Relaxed crystal structures

Co2PdPt3 (P4/mmm), relaxed in r2SCAN:
{"group": "P4/mmm", "cell": {"a": 2.705, "c": 11.412}, "sites": [["Co", "2g", 0, 0, 0.3378], ["Pd", "1a", 0, 0, 0], ["Pt", "1d", 0.5, 0.5, 0.5], ["Pt", "2h", 0.5, 0.5, 0.1821]]}

Fe2CoPdPt4 (P4mm), relaxed in r2SCAN:
{"group": "P4mm", "cell": {"a": 2.724, "c": 15.159}, "sites": [["Fe", "1a", 0, 0, 0], ["Fe", "1a", 0, 0, 0.2468], ["Co", "1a", 0, 0, 0.4913], ["Pd", "1a", 0, 0, 0.7438], ["Pt", "1b", 0.5, 0.5, 0.1238], ["Pt", "1b", 0.5, 0.5, 0.3699], ["Pt", "1b", 0.5, 0.5, 0.6078], ["Pt", "1b", 0.5, 0.5, 0.8806]]}
